Relaxed crystal structures

HgWSe2 (P-6m2), relaxed in HSE06+D3:
{"group": "P-6m2", "cell": {"a": 3.237, "c": 9.311}, "sites": [["W", "1c", "1/3", "2/3", 0], ["Se", "2i", "2/3", "1/3", 0.1795], ["Hg", "1d", "1/3", "2/3", 0.5]]}

W2MoSe4S2 (R3m), relaxed in HSE06+D3:
{"group": "R3m", "cell": {"a": 3.199, "c": 55.362}, "sites": [["Mo", "3a", 0, 0, 0], ["S", "3a", 0, 0, 0.6942], ["S", "3a", 0, 0, 0.6392], ["W", "3a", 0, 0, 0.4431], ["W", "3a", 0, 0, 0.2235], ["Se", "3a", 0, 0, 0.0794], ["Se", "3a", 0, 0, 0.1401], ["Se", "3a", 0, 0, 0.9205], ["Se", "3a", 0, 0, 0.8598]]}

WMoSe2S2 (P-3m1), relaxed in HSE06+D3:
{"group": "P-3m1", "cell": {"a": 3.171, "c": 24.456}, "sites": [["W", "2d", "1/3", "2/3", 0.1213], ["Mo", "2d", "1/3", "2/3", 0.6286], ["Se", "2d", "1/3", "2/3", 0.3028], ["Se", "2d", "1/3", "2/3", 0.44], ["S", "2d", "1/3", "2/3", 0.8156], ["S", "2d", "1/3", "2/3", 0.9418]]}

WMoSe2S2 (Pmma), relaxed in HSE06+D3:
{"group": "Pmma", "cell": {"a": 12.263, "b": 3.173, "c": 5.492}, "sites": [["W", "2e", 0.25, 0, 0.3364], ["Mo", "2f", 0.25, 0.5, 0.8442], ["Se", "4i", 0.1133, 0, 0.6746], ["S", "4j", 0.1242, 0.5, 0.1735]]}
